Relaxed structures from a DFT study of the reaction Si-N + H2 → Si-H + H-N of one molecule with one Si-N bond in hydrogenated amorphous silicon nitride (SiN:H) with 20% H (modelled as Si44N62H26)

They can include metastable forms, forms that only their symmetry keeps from distorting, and reference structures, such as a clean host or a free molecule. Many lattices were held, and may come from another functional. Learned potentials proposed many of the starting structures, and made any amorphous part.

A cell of the film after the reaction (28 H, 62 N and 44 Si atoms), relaxed in r2SCAN+rVV10:
134
Lattice="11.3956 -0.1484 0.1518 -0.1483 11.091 -0.0746 0.1514 -0.0749 10.7624" pbc="T T T"
N 1.546 4.799 0.216
N 7.606 5.662 0.185
Si 8.639 2.445 0.346
H 2.654 10.344 0.341
N 1.644 10.493 0.33
N 5.569 3.974 0.437
N 6.048 10.228 0.387
Si 3.812 7.27 0.492
N 9.878 1.265 0.597
Si 11.075 2.472 0.788
N 9.754 3.704 0.861
Si 6.614 6.913 0.941
N 7.231 1.693 1.027
H 2.801 1.77 1.146
H 3.611 5.968 1.116
N 0.65 7.451 1.095
Si 7.553 9.749 1.081
N 3.454 2.535 1.343
Si 0.742 9.294 1.252
N 10.595 9.935 1.332
Si 8.77 5.033 1.428
H 3.513 8.354 1.459
N 7.531 8.167 1.687
Si 1.594 4.165 1.831
N 0.808 2.558 1.929
Si 5.955 4.443 2.124
N 9.486 6.378 2.231
N 5.75 6.164 2.271
N 8.089 10.777 2.408
N 0.207 4.899 2.539
Si 11.189 6.376 2.497
N 7.67 4.27 2.553
Si 7.229 1.126 2.701
H 2.73 4.53 2.674
H 5.154 -0.026 2.842
Si 9.787 10.416 2.795
Si 4.185 2.113 2.893
N 1.282 9.298 2.872
N 5.48 0.931 2.998
Si 8.587 7.673 3.005
H 1.678 10.199 3.123
Si 0.977 1.663 3.344
N 4.996 3.62 3.359
N 2.729 1.434 3.631
N 9.738 8.868 3.561
N 11.238 0.211 3.71
H 5.043 8.283 3.698
Si 5.736 6.98 3.826
N 0.086 7.12 3.906
Si -0.006 8.78 3.915
N 7.912 2.046 4.05
Si 8.136 3.812 4.168
N 7.423 7.264 4.226
Si 11.361 4.084 4.255
H 2.919 1.031 4.553
N 0.356 2.636 4.609
N 9.719 4.394 4.844
N 1.309 4.966 4.924
Si 5.23 4.323 4.963
N 4.801 6.048 5.021
H 7.758 6.864 5.101
Si 0.931 6.553 5.246
N 6.928 4.388 5.276
Si 11.036 -0.119 5.413
N 9.342 0.091 5.438
N 0.232 9.527 5.444
N 2.294 7.522 5.544
H 6.97 10.17 5.471
Si 8.029 1.217 5.584
H 1.79 4.466 5.668
H 8.84 10.449 5.979
N 6.947 -0.063 6.073
H 2.707 10.143 6.075
Si 3.718 6.734 6.219
Si 1.744 9.041 6.231
H 4.95 2.433 6.307
Si 0.541 2.508 6.305
N 4.578 3.39 6.29
Si 10.095 4.96 6.504
N 0.224 0.834 6.67
H 1.945 2.723 6.746
N 11.148 6.383 6.696
H 4.413 -0.09 6.789
N 7.811 2.452 6.86
Si 7.299 4.133 6.95
H 9.722 9.181 7.101
N 10.991 3.615 7.178
N 8.619 5.184 7.315
N 4.165 7.999 7.32
N 3.409 5.434 7.352
H 5.154 8.169 7.521
N 4.906 0.314 7.583
Si 6.346 10.818 7.638
N 9.302 9.892 7.705
H 0.113 4.135 7.831
Si 4.436 4.151 7.873
H 8.475 5.974 7.938
N 1.526 8.504 7.885
H 2.381 1.177 7.961
Si 0.126 7.426 7.995
Si 10.58 0.107 8.125
H 2.989 5.861 8.181
H 10.301 2.346 8.319
N 6.154 4.425 8.321
Si 8.165 1.962 8.466
H 1.469 4.236 8.46
H 10.406 8.118 8.492
N 6.589 9.257 8.466
N 9.762 1.501 8.552
N 2.522 0.502 8.707
Si 3.081 8.342 8.658
H 8.484 7.658 8.932
Si 8.292 9.125 8.879
N 7.211 0.676 8.97
Si 4.111 0.164 9.062
N 3.667 3.437 9.299
N 0.291 6.304 9.263
N 4.016 9.581 9.502
N 11.208 10.643 9.462
H 10.819 5.668 9.645
N 8.061 3.127 9.706
Si 1.968 3.608 9.666
Si 1.373 0.458 9.923
N 2.828 7.179 9.927
Si 5.606 9.068 9.923
Si 6.902 4.36 9.97
N 1.034 2.208 10.123
N 4.931 1.169 10.215
N 8.678 9.823 10.403
Si 1.394 6.412 10.543
Si 6.521 0.676 10.591
N 5.579 7.48 10.614
Si 4.519 2.774 10.675
Si 10.108 10.647 10.758

A cell of the film with the gas or its products, at a minimum along the reaction's path (28 H, 62 N and 44 Si atoms), relaxed in r2SCAN+rVV10:
134
Lattice="11.0568 -0.1076 -0.2274 -0.1073 10.9765 0.3192 -0.229 0.3193 11.3428" pbc="T T T"
Si 3.019 9.087 0.312
H 2.938 6.742 0.423
N 1.792 1.233 0.518
N 5.546 1.508 0.733
N 3.569 7.484 0.743
N 4.329 10.063 0.769
N 8.624 0.888 1
Si 4.73 2.996 0.951
N 8.87 4.007 1.039
N 6.085 4.103 0.994
H 1.278 4.482 1.192
Si 0.704 10.856 1.166
N 0.764 3.631 1.427
N 1.752 9.501 1.418
Si 6.965 0.957 1.55
Si 1.911 2.38 1.772
Si 10.336 3.953 1.929
N 3.407 3.203 2.01
H 10.064 8.845 1.95
N 10.976 0.155 2.106
Si 7.451 3.739 2.058
N 10.679 8.059 2.14
N 6.565 10.328 2.278
H 5.129 5.275 2.404
H 6.682 6.513 2.354
Si 4.908 9.984 2.43
Si 9.553 1.069 2.467
Si 3.838 7.167 2.468
H 7.298 9.716 2.617
Si 1.251 8.579 2.748
N 7.067 2.139 2.808
N 10.635 5.387 2.8
N 4.286 5.577 2.903
N 2.244 7.233 3.03
N 9.932 2.688 3.055
N 4.464 0.222 3.199
N 4.847 8.403 3.176
N 1.971 1.511 3.274
Si 10.124 6.957 3.28
Si 3.461 4.183 3.459
N 7.869 4.603 3.498
Si 0.956 0.218 3.723
Si 7.309 6.215 3.664
N 8.78 0.367 3.881
N 8.601 7.342 3.87
Si 3.506 1.392 4.005
H 2.204 6.971 4.009
N 1.284 9.517 4.228
Si 9.132 3.601 4.316
N 1.969 4.503 4.344
H 5.024 11 4.289
Si 7.377 1.424 4.391
N 4.25 2.981 4.481
Si 0.469 5.329 4.501
Si 5.606 8.236 4.789
N 6.117 6.589 4.937
N 0.308 7.021 4.904
H 1.903 3.711 4.992
N 0.331 0.489 5.349
N 8.187 2.601 5.325
N 10.349 4.401 5.258
N 7.068 9.054 5.25
N 3.142 0.643 5.514
N 6.148 0.625 5.503
Si 9.652 10.778 5.496
Si 8.44 7.963 5.589
Si 0.655 8.574 5.573
N 10.013 8.992 5.635
H 3.568 8.924 5.73
Si 4.697 3.674 6.038
N 4.546 8.812 6.003
H 3.795 4.827 6.11
N 8.377 6.274 6.218
N 6.268 4.287 6.447
Si 4.573 0.871 6.483
Si 6.703 5.973 6.482
Si 7.012 10.244 6.492
Si 9.666 5.238 6.611
H 10.02 9.001 6.668
Si 1.619 11.023 6.676
Si 7.579 3.23 6.796
N 8.619 10.881 6.845
H 8.345 8.413 7.041
N 1.472 9.186 7.058
N 4.425 2.427 7.218
N 8.799 4.136 7.574
H 0.821 5.66 7.562
N -0.11 6.041 7.714
Si 4.721 9.18 7.696
N 7.338 1.882 7.803
H 3.919 5.511 7.821
N 1.646 0.813 7.882
Si 8.786 0.909 7.892
H 10.052 1.682 7.873
N 6.225 6.754 8.001
N 6.38 9.723 7.999
N 3.994 10.698 8.014
H 9.357 3.576 8.209
H 0.753 1.117 8.259
N 3.713 8.01 8.505
Si 4.586 6.533 8.626
Si 2.034 8.536 8.717
H 9.27 8.316 8.839
Si 4.091 2.846 8.878
H 2.982 3.812 8.931
Si 10.553 6.423 9.081
N 9.104 7.343 9.092
Si 2.811 11.185 9.165
Si 7.415 7.066 9.346
Si 6.786 2.216 9.388
N 5.586 3.444 9.545
N 0.915 7.51 9.617
Si 6.96 10.165 9.613
N 8.536 11.065 9.735
N 3.61 1.424 9.816
N 6.22 0.575 9.957
N 2.323 9.762 9.998
N 10.191 5.09 10.146
N 8.18 2.828 10.181
N 7.398 5.564 10.238
N 4.672 5.992 10.244
N 6.888 8.541 10.244
H 0.836 7.949 10.539
H -0.09 4.572 10.595
Si 5.877 4.852 10.608
Si 8.944 1.357 10.713
H 10.369 1.707 10.681
Si 8.651 4.467 10.671
Si 4.795 0.733 10.894
H 4.456 6.711 10.949
H 2.068 1.689 10.982
H 3.767 3.616 11.06
H 7.036 8.425 11.249
H 10.588 10.607 11.249

A cell of the film after the reaction (28 H, 62 N and 44 Si atoms), relaxed in r2SCAN+rVV10:
134
Lattice="11.0568 -0.1076 -0.2274 -0.1073 10.9765 0.3192 -0.229 0.3193 11.3428" pbc="T T T"
Si 3.017 9.073 0.328
N 1.786 1.21 0.547
H 2.94 6.725 0.472
N 5.542 1.499 0.747
N 3.569 7.475 0.779
N 4.328 10.049 0.792
N 8.624 0.894 1.018
Si 4.725 2.985 0.96
N 8.864 4.004 1.049
N 6.074 4.097 0.998
H 1.282 4.48 1.23
Si 0.688 10.842 1.209
N 0.763 3.623 1.429
H 10.221 8.474 1.435
N 1.734 9.474 1.421
Si 6.964 0.959 1.566
Si 1.913 2.375 1.785
Si 10.333 3.942 1.934
N 3.406 3.204 2.018
Si 7.439 3.732 2.062
N 10.977 0.169 2.151
N 10.709 8.118 2.247
N 6.571 10.332 2.302
H 5.105 5.242 2.362
H 6.639 6.473 2.357
Si 9.547 1.08 2.488
Si 3.867 7.164 2.503
Si 4.918 9.978 2.452
H 7.316 9.693 2.552
N 7.039 2.149 2.815
N 10.647 5.381 2.79
Si 1.299 8.594 2.802
N 4.292 5.56 2.901
N 9.929 2.696 3.071
N 2.291 7.25 3.11
N 4.472 0.216 3.22
N 4.888 8.399 3.202
N 1.985 1.529 3.297
Si 10.104 6.933 3.262
Si 3.461 4.179 3.474
N 7.852 4.585 3.504
Si 7.264 6.179 3.669
Si 0.976 0.241 3.752
N 8.566 7.282 3.829
N 8.749 0.42 3.898
Si 3.515 1.39 4.029
H 9.946 9.177 4.019
H 2.285 7.022 4.099
Si 9.123 3.609 4.326
N 1.37 9.554 4.255
H 5.024 10.986 4.313
Si 7.364 1.446 4.399
N 1.969 4.516 4.361
N 4.252 2.979 4.499
Si 0.469 5.347 4.506
Si 5.636 8.218 4.825
N 6.083 6.559 4.946
N 0.267 7.053 4.899
H 1.895 3.725 5.009
N 9.962 9.125 5.058
N 8.181 2.613 5.342
N 10.335 4.429 5.257
N 0.335 0.533 5.37
N 7.115 8.982 5.362
N 3.145 0.636 5.538
N 6.161 0.61 5.519
Si 8.557 7.968 5.537
Si 9.648 10.82 5.49
Si 0.608 8.627 5.562
H 3.601 8.976 5.72
N 4.569 8.831 6.013
Si 4.699 3.667 6.059
H 3.786 4.81 6.135
N 8.362 6.295 6.22
Si 4.579 0.856 6.503
N 6.265 4.286 6.476
Si 6.697 5.979 6.488
Si 7.036 10.246 6.518
Si 9.648 5.255 6.619
Si 1.599 11.041 6.695
Si 7.579 3.229 6.818
H 8.937 8.436 6.913
N 8.658 10.845 6.867
N 1.383 9.202 7.069
N 4.436 2.412 7.235
N 8.798 4.143 7.587
H 0.807 5.668 7.572
N -0.124 6.049 7.72
Si 4.738 9.163 7.715
N 7.357 1.867 7.816
H 3.9 5.493 7.834
N 1.662 0.816 7.907
Si 8.808 0.889 7.911
H 10.067 1.672 7.896
N 6.203 6.757 8.011
N 6.417 9.699 8.021
N 4.016 10.682 8.037
H 9.373 3.585 8.209
H 0.767 1.081 8.308
H 9.18 8.152 8.444
N 3.685 8.001 8.49
Si 4.56 6.524 8.63
Si 2 8.531 8.721
Si 4.093 2.828 8.894
H 2.981 3.791 8.943
N 9.06 7.329 9.046
Si 10.522 6.434 9.081
Si 2.824 11.168 9.181
Si 6.792 2.203 9.399
Si 7.389 7.059 9.365
N 5.588 3.43 9.556
N 0.897 7.501 9.628
Si 6.972 10.153 9.642
N 3.615 1.407 9.836
N 8.542 11.062 9.762
N 6.224 0.563 9.975
N 2.323 9.747 10.011
N 8.181 2.826 10.193
N 10.173 5.119 10.173
N 4.655 5.983 10.249
N 7.382 5.562 10.259
N 6.855 8.529 10.274
Si 5.863 4.843 10.615
H 0.831 7.938 10.551
Si 8.947 1.359 10.732
H 10.373 1.705 10.702
Si 8.64 4.468 10.681
H -0.094 4.638 10.666
Si 4.799 0.718 10.912
H 2.064 1.653 11.01
H 4.437 6.696 10.96
H 3.761 3.598 11.067
H 6.925 8.398 11.285
H 10.548 10.596 11.31

A cell of the film with the gas or its products, at a minimum along the reaction's path (28 H, 62 N and 44 Si atoms), relaxed in r2SCAN+rVV10:
134
Lattice="11.0568 -0.1076 -0.2274 -0.1073 10.9765 0.3192 -0.229 0.3193 11.3428" pbc="T T T"
Si 2.989 9.132 0.355
N 1.78 1.245 0.539
H 2.908 6.782 0.474
N 5.542 1.544 0.743
N 3.537 7.524 0.797
N 4.284 10.126 0.828
N 8.607 0.908 1.023
Si 4.712 3.022 0.958
N 8.863 4.018 1.048
N 6.073 4.131 1.002
Si 0.675 10.878 1.216
H 1.276 4.511 1.283
N 0.761 3.639 1.421
N 1.742 9.547 1.478
Si 6.95 0.981 1.568
Si 1.905 2.389 1.795
Si 10.327 3.94 1.933
H 10.095 8.855 1.902
N 3.396 3.217 2.032
Si 7.436 3.738 2.059
N 10.706 8.066 2.096
N 10.936 0.153 2.15
H 6.573 6.459 2.288
N 6.543 10.362 2.323
H 5.063 5.269 2.353
Si 9.52 1.067 2.513
Si 3.831 7.198 2.514
H 7.285 9.695 2.489
Si 4.885 10.024 2.467
N 7.05 2.156 2.828
N 10.642 5.386 2.769
Si 1.25 8.612 2.806
N 4.262 5.591 2.909
N 9.913 2.698 3.075
N 2.254 7.276 3.116
N 4.462 0.259 3.24
Si 10.124 6.953 3.196
N 4.865 8.432 3.207
N 1.949 1.504 3.285
Si 3.439 4.201 3.481
N 7.838 4.607 3.498
Si 7.224 6.192 3.583
N 8.534 7.321 3.657
Si 0.918 0.22 3.767
N 8.746 0.387 3.933
H 5.134 0.07 4.008
Si 3.477 1.41 4.038
H 2.233 7.06 4.109
Si 9.105 3.614 4.324
N 1.254 9.53 4.28
Si 7.37 1.437 4.417
N 1.942 4.525 4.363
N 4.229 3.005 4.505
Si 0.442 5.36 4.495
Si 5.629 8.261 4.814
N 6.125 6.613 4.914
N 0.217 7.044 4.884
H 1.881 3.745 5.026
N 10.295 4.458 5.245
N 8.163 2.631 5.348
Si 8.529 7.979 5.261
N 0.289 0.483 5.387
N 7.128 9.006 5.387
N 6.143 0.625 5.534
N 3.113 0.667 5.549
N 9.891 8.991 5.486
Si 9.62 10.698 5.537
Si 0.496 8.613 5.615
H 3.598 8.978 5.72
Si 4.702 3.722 6.045
N 4.576 8.871 6.003
H 3.788 4.866 6.113
N 8.422 6.511 6.23
N 6.277 4.371 6.434
Si 4.551 0.895 6.505
Si 6.738 6.067 6.476
Si 9.662 5.358 6.582
Si 7.012 10.279 6.552
Si 1.576 11.021 6.705
Si 7.565 3.296 6.805
N 8.611 10.868 6.911
N 1.405 9.206 7.083
N 4.45 2.466 7.226
N 8.753 4.276 7.543
H 0.831 5.564 7.555
N -0.06 6.034 7.698
Si 4.711 9.196 7.708
H 10.053 1.766 7.834
N 7.348 1.949 7.82
N 1.638 0.831 7.909
Si 8.801 0.975 7.896
H 3.98 5.468 7.851
N 6.238 6.804 8.012
N 6.389 9.716 8.049
N 3.992 10.713 8.033
H 9.329 3.752 8.196
H 0.733 1.074 8.303
N 3.659 7.986 8.414
Si 4.585 6.55 8.62
H 9.291 8.261 8.553
Si 2 8.546 8.704
Si 2.911 0.225 8.87
Si 4.099 2.867 8.891
H 2.98 3.825 8.942
N 9.123 7.328 8.934
Si 10.578 6.431 9.053
Si 7.464 7.093 9.336
Si 6.79 2.249 9.411
N 5.588 3.482 9.564
N 0.925 7.505 9.632
Si 7.026 10.206 9.64
N 3.632 1.44 9.814
N 8.566 11.149 9.751
N 6.241 0.595 9.993
N 2.317 9.765 10.015
H 4.544 9.208 10.097
N 8.185 2.872 10.195
N 10.189 5.131 10.151
N 7.412 5.607 10.25
N 4.693 6.056 10.253
N 7.135 8.584 10.278
H 5.149 8.949 10.441
Si 5.883 4.897 10.62
H 0.836 7.941 10.553
Si 8.944 1.41 10.744
H 10.367 1.769 10.745
Si 8.655 4.502 10.682
H -0.081 4.666 10.688
Si 4.79 0.757 10.914
H 1.681 1.892 10.93
H 4.429 6.745 10.969
H 3.748 3.657 11.071
H 7.517 8.479 11.221
H 10.575 10.642 11.279

A cell of the film with the gas or its products, at a minimum along the reaction's path (28 H, 62 N and 44 Si atoms), relaxed in r2SCAN+rVV10:
134
Lattice="11.0568 -0.1076 -0.2274 -0.1073 10.9765 0.3192 -0.229 0.3193 11.3428" pbc="T T T"
Si 2.985 9.118 0.325
N 1.781 1.248 0.526
H 2.815 6.781 0.489
N 5.521 1.532 0.731
H 5.946 7.889 0.671
N 3.487 7.502 0.773
N 4.326 10.069 0.763
Si 4.702 3.018 0.948
N 8.589 0.909 1.004
N 8.847 4.03 1.039
N 6.062 4.127 0.992
H 1.256 4.498 1.221
Si 0.683 10.882 1.185
H 6.305 7.656 1.279
N 0.741 3.636 1.412
N 1.751 9.549 1.458
Si 6.934 0.982 1.56
Si 1.889 2.391 1.78
Si 10.315 3.947 1.921
H 10.079 8.86 1.874
N 3.383 3.216 2.017
N 10.94 0.173 2.116
Si 7.427 3.744 2.055
N 10.692 8.078 2.084
H 6.546 6.361 2.337
N 6.532 10.368 2.336
H 5.05 5.275 2.354
Si 4.877 10.009 2.441
Si 9.514 1.07 2.487
Si 3.802 7.193 2.498
H 7.278 9.697 2.468
N 7.034 2.161 2.814
N 10.629 5.393 2.759
Si 1.239 8.622 2.787
N 4.239 5.591 2.897
N 9.907 2.699 3.058
N 2.228 7.277 3.103
N 4.432 0.254 3.199
Si 10.109 6.96 3.182
N 4.834 8.427 3.204
N 1.929 1.529 3.287
Si 3.421 4.2 3.467
N 7.844 4.591 3.507
Si 7.219 6.166 3.614
N 8.515 7.316 3.645
Si 0.908 0.231 3.747
N 8.742 0.39 3.908
H 5.11 0.068 3.963
Si 3.465 1.413 4.016
H 2.214 7.07 4.097
Si 9.111 3.604 4.319
N 1.239 9.539 4.262
Si 7.365 1.441 4.396
N 1.93 4.529 4.353
N 4.22 3.007 4.488
Si 0.432 5.368 4.482
Si 5.604 8.255 4.809
N 6.105 6.609 4.921
N 0.202 7.05 4.872
H 1.86 3.744 5.009
N 10.293 4.461 5.239
Si 8.512 7.985 5.247
N 8.167 2.621 5.338
N 0.28 0.484 5.371
N 7.108 9.009 5.362
N 6.128 0.635 5.5
N 3.11 0.666 5.529
N 9.878 8.995 5.47
Si 9.611 10.703 5.516
Si 0.485 8.619 5.6
H 3.577 8.975 5.722
Si 4.694 3.725 6.028
N 4.552 8.856 6.009
H 3.782 4.87 6.102
N 8.407 6.517 6.221
N 6.271 4.367 6.419
Si 4.543 0.907 6.485
Si 6.722 6.066 6.476
Si 6.998 10.291 6.513
Si 9.651 5.367 6.569
Si 1.571 11.026 6.684
Si 7.561 3.297 6.786
N 8.597 10.875 6.885
N 1.409 9.206 7.069
N 4.438 2.473 7.213
N 8.742 4.282 7.529
H 0.811 5.598 7.555
N -0.085 6.06 7.691
Si 4.706 9.22 7.708
H 10.043 1.765 7.817
N 7.339 1.954 7.801
H 3.919 5.55 7.811
N 1.63 0.842 7.885
Si 8.789 0.975 7.875
N 6.22 6.802 8.001
N 6.374 9.745 8.005
N 3.987 10.737 8.025
H 9.317 3.76 8.185
H 0.729 1.101 8.277
N 3.694 8.05 8.502
Si 4.572 6.575 8.623
H 9.261 8.297 8.57
Si 1.997 8.57 8.708
Si 2.898 0.239 8.851
Si 4.087 2.88 8.877
H 2.974 3.842 8.924
N 9.096 7.362 8.949
Si 10.553 6.459 9.046
Si 7.429 7.109 9.318
Si 6.781 2.264 9.388
N 5.578 3.49 9.548
N 0.909 7.526 9.621
Si 6.991 10.226 9.596
N 8.544 11.151 9.73
N 3.605 1.454 9.812
N 6.219 0.614 9.954
N 2.299 9.791 10.005
N 10.168 5.152 10.14
N 8.174 2.883 10.18
N 7.39 5.625 10.244
N 4.662 6.04 10.241
N 7.019 8.608 10.206
H 0.823 7.956 10.545
H -0.104 4.663 10.635
Si 5.866 4.902 10.612
Si 8.931 1.414 10.725
H 10.358 1.758 10.73
Si 8.636 4.518 10.673
Si 4.786 0.753 10.888
H 2.012 1.732 10.973
H 4.364 6.717 10.956
H 3.74 3.651 11.059
H 7.358 8.508 11.162
H 10.58 10.63 11.257

A cell of the film with the gas or its products, at a minimum along the reaction's path (28 H, 62 N and 44 Si atoms), relaxed in r2SCAN+rVV10:
134
Lattice="11.0568 -0.1076 -0.2274 -0.1073 10.9765 0.3192 -0.229 0.3193 11.3428" pbc="T T T"
Si 3.036 9.055 0.329
H 2.945 6.724 0.523
N 1.833 1.241 0.561
N 5.547 1.503 0.761
N 3.58 7.471 0.825
N 4.341 10.043 0.808
N 8.61 0.914 1.032
Si 4.706 2.982 0.984
N 6.05 4.105 1.014
N 8.84 4.033 1.059
H 1.267 4.475 1.243
Si 0.723 10.877 1.185
N 0.748 3.618 1.443
N 1.761 9.508 1.424
Si 6.959 0.965 1.595
Si 1.909 2.383 1.819
Si 10.316 3.95 1.934
H 10.089 8.848 1.861
N 10.972 0.193 2.112
N 3.397 3.219 2.054
Si 7.419 3.739 2.072
N 10.699 8.067 2.085
H 6.547 6.479 2.313
N 6.558 10.339 2.337
H 5.051 5.248 2.386
Si 9.541 1.083 2.505
Si 4.899 9.992 2.482
Si 3.839 7.182 2.558
H 7.302 9.698 2.582
N 7.041 2.155 2.84
N 10.634 5.391 2.772
Si 1.254 8.603 2.772
N 4.268 5.574 2.964
N 9.903 2.716 3.082
N 2.244 7.262 3.11
N 4.472 0.255 3.231
Si 10.115 6.96 3.193
N 1.966 1.514 3.328
N 4.842 8.434 3.277
Si 3.433 4.185 3.515
N 7.813 4.617 3.507
Si 7.203 6.205 3.606
Si 0.932 0.219 3.744
N 8.528 7.318 3.668
N 8.769 0.401 3.921
H 5.165 0.072 3.982
Si 3.491 1.381 4.069
H 2.205 7.069 4.107
N 1.249 9.53 4.244
Si 9.094 3.638 4.329
Si 7.394 1.448 4.421
N 1.929 4.516 4.381
N 4.223 2.982 4.541
Si 0.434 5.366 4.498
N 6.112 6.63 4.942
N 0.212 7.05 4.877
Si 5.615 8.281 4.898
H 1.849 3.733 5.038
N 10.278 4.486 5.255
Si 8.526 7.99 5.266
N 0.314 0.491 5.363
N 8.156 2.654 5.353
N 7.145 9.031 5.386
N 6.177 0.626 5.527
N 9.894 9.002 5.47
Si 9.647 10.714 5.521
N 3.16 0.585 5.584
Si 0.494 8.618 5.589
H 3.654 8.832 6.029
Si 4.697 3.71 6.079
H 3.764 4.841 6.137
N 4.662 8.838 6.191
N 8.391 6.531 6.256
Si 4.62 0.862 6.469
N 6.265 4.388 6.481
Si 6.7 6.098 6.507
Si 9.642 5.383 6.597
Si 7.075 10.296 6.56
Si 1.57 10.983 6.679
Si 7.565 3.311 6.818
N 8.671 10.931 6.892
N 1.377 9.216 7.058
N 4.469 2.421 7.239
N 8.749 4.288 7.558
H 0.813 5.664 7.589
N -0.104 6.082 7.726
N 7.361 1.955 7.827
N 1.689 0.778 7.894
Si 8.826 0.991 7.913
H 10.076 1.793 7.888
H 4.093 5.204 7.949
N 6.109 6.9 8.037
Si 4.916 8.938 7.982
N 6.585 9.746 8.069
N 4.214 10.723 8.134
H 9.339 3.763 8.199
N 3.396 7.702 8.23
H 0.782 0.936 8.332
H 9.174 8.252 8.5
Si 4.441 6.435 8.641
Si 1.935 8.45 8.665
H 4.952 11.004 8.815
Si 4.08 2.82 8.9
N 9.012 7.337 8.926
H 2.917 3.718 8.963
Si 10.482 6.475 9.074
Si 2.808 11.134 9.206
Si 6.787 2.247 9.411
Si 7.373 7.127 9.396
N 8.704 0.201 9.466
H 4.949 8.844 9.476
N 5.557 3.447 9.583
N 0.771 7.599 9.667
Si 7.101 10.186 9.681
N 3.628 1.374 9.839
N 6.223 0.574 9.948
N 2.388 9.675 9.98
N 8.163 2.88 10.213
N 10.125 5.163 10.165
N 7.342 5.606 10.254
N 4.606 5.996 10.286
N 7.087 8.595 10.372
H 0.635 8.13 10.529
Si 5.83 4.87 10.634
Si 8.606 4.519 10.694
H -0.134 4.701 10.674
Si 8.966 1.441 10.764
H 10.385 1.82 10.794
Si 4.815 0.71 10.937
H 2.112 1.703 11.03
H 4.429 6.736 10.981
H 3.726 3.565 11.095
H 10.617 10.67 11.24
H 7.244 8.458 11.369

A cell of the film with the gas or its products, at a minimum along the reaction's path (28 H, 62 N and 44 Si atoms), relaxed in r2SCAN+rVV10:
134
Lattice="10.9457 0.0126 0.1342 0.0137 10.8447 -0.291 0.1327 -0.2902 11.6509" pbc="T T T"
N 7.622 4.164 0.014
Si 2.053 7.424 0.027
Si 4.759 0.757 0.127
N 9.903 9.203 0.07
N 3.547 6.456 0.234
N 4.459 4.019 0.284
N 9.439 6.441 0.391
N 6.503 6.556 0.435
N 0.95 3.134 0.495
H 1.931 2.811 0.559
Si 6.104 3.35 0.58
Si 7.938 5.656 0.844
H 7.992 0.005 1.015
Si 0.085 1.718 1.061
Si 10.164 7.866 1.16
N 5.041 8.71 1.243
N 1.185 0.361 1.316
Si 3.801 5.246 1.439
N 0.968 7.533 1.357
H 1.723 4.283 1.634
N 4.645 0.588 1.836
Si 5.859 7.328 1.846
H 3.188 2.65 2.023
N 2.387 4.805 2.242
Si 4.428 9.915 2.338
H 9.09 2.16 2.446
N 5.822 3.215 2.364
H 9.419 7.992 2.406
H 7.49 8.776 2.432
N 7.73 5.288 2.532
N 5.021 5.907 2.544
Si 4.41 2.141 2.62
N 10.089 2.058 2.642
Si 1.502 10.629 2.6
N 2.795 9.486 2.662
Si 1.611 8.158 2.854
H 8.566 5.006 3.042
N 6.947 8.087 2.964
N 0.42 9.378 3.125
Si 6.192 4.749 3.174
H 0.166 5.015 3.561
Si 1.647 5.121 3.73
N 1.263 1.16 3.877
N 5.212 10.106 3.886
N 1.968 6.867 3.986
Si 10.484 1.443 4.218
N 3.981 1.816 4.262
H 9.425 7.46 4.315
Si 6.246 8.816 4.355
N 9.326 0.119 4.492
H 4.699 7.097 4.629
Si 10.372 9.589 4.578
Si 2.351 2.096 4.895
N 2.056 3.854 4.91
N 6.234 4.673 4.928
H 2.062 7.22 4.939
Si 5.164 0.805 5.005
N 6.723 1.54 5.017
N 5.513 7.457 5.139
N 9.675 8.118 5.051
Si 7.928 0.317 5.537
H 8.858 4.308 5.53
N 7.334 9.522 5.458
Si 6.766 3.183 5.721
H 1.529 4.024 5.773
N 10.67 1.992 5.87
N 8.427 3.455 5.865
N 0.3 10.013 5.854
Si 6.323 6.177 5.953
H 3.096 9.605 5.984
Si 8.419 8.331 6.195
N 2.132 1.266 6.493
N 4.738 0.782 6.643
N 7.886 6.736 6.573
H 0.268 9.298 6.576
Si 0.492 0.755 6.732
Si 9.348 2.412 6.835
H 5.388 8.9 6.883
Si 3.248 0.047 6.981
N 8.427 0.915 7.088
H 9.93 5.249 7.064
N 6.074 3.184 7.35
H 2.867 6.643 7.323
H 0.935 3.701 7.494
N 5.571 5.922 7.466
H 1.543 3.277 7.56
N 8.926 9.057 7.647
Si 8.865 5.915 7.856
N 5.248 8.736 7.875
Si 5.248 1.812 7.956
H 9.84 3.054 8.042
H 0.974 5.535 8.089
N 3.115 6.748 8.31
Si 9.002 -0.142 8.373
N 10.599 0.531 8.43
Si 6.237 4.63 8.356
Si 4.798 7.181 8.412
H 7.778 2.397 8.533
H 8.538 8.568 8.457
N 3.35 -0.148 8.69
N 6.077 0.6 8.845
N 7.904 4.855 8.823
Si 5.022 10.13 8.826
H 10.258 7.563 8.864
N 4.08 2.426 9.129
Si 1.953 5.805 9.15
N 9.68 6.769 9.129
H 1.528 9.564 9.241
N 8.012 2.326 9.517
Si 2.946 1.249 9.628
N 1.363 1.921 9.646
N 5.327 4.73 9.787
N 8.362 10.559 9.765
Si 0.232 0.677 9.877
N 2.378 4.352 10.032
N 1.072 10.075 9.995
Si 7.157 0.984 10.107
Si 8.574 3.786 10.103
N 5.15 7.367 10.078
Si 4.011 3.756 10.213
N 10.343 4.197 10.259
N 1.076 6.605 10.426
Si 0.969 3.384 10.472
Si 10.39 5.961 10.509
N 5.278 9.931 10.536
Si 5.304 5.974 10.989
H 10.844 8.968 11.076
N 3.275 0.751 11.242
Si 4.634 8.531 11.232
N 2.908 8.696 11.341
Si 2.174 10.259 11.316
Si 9.158 10.354 11.321
N 10.219 0.918 11.476
N 6.231 1.516 11.481
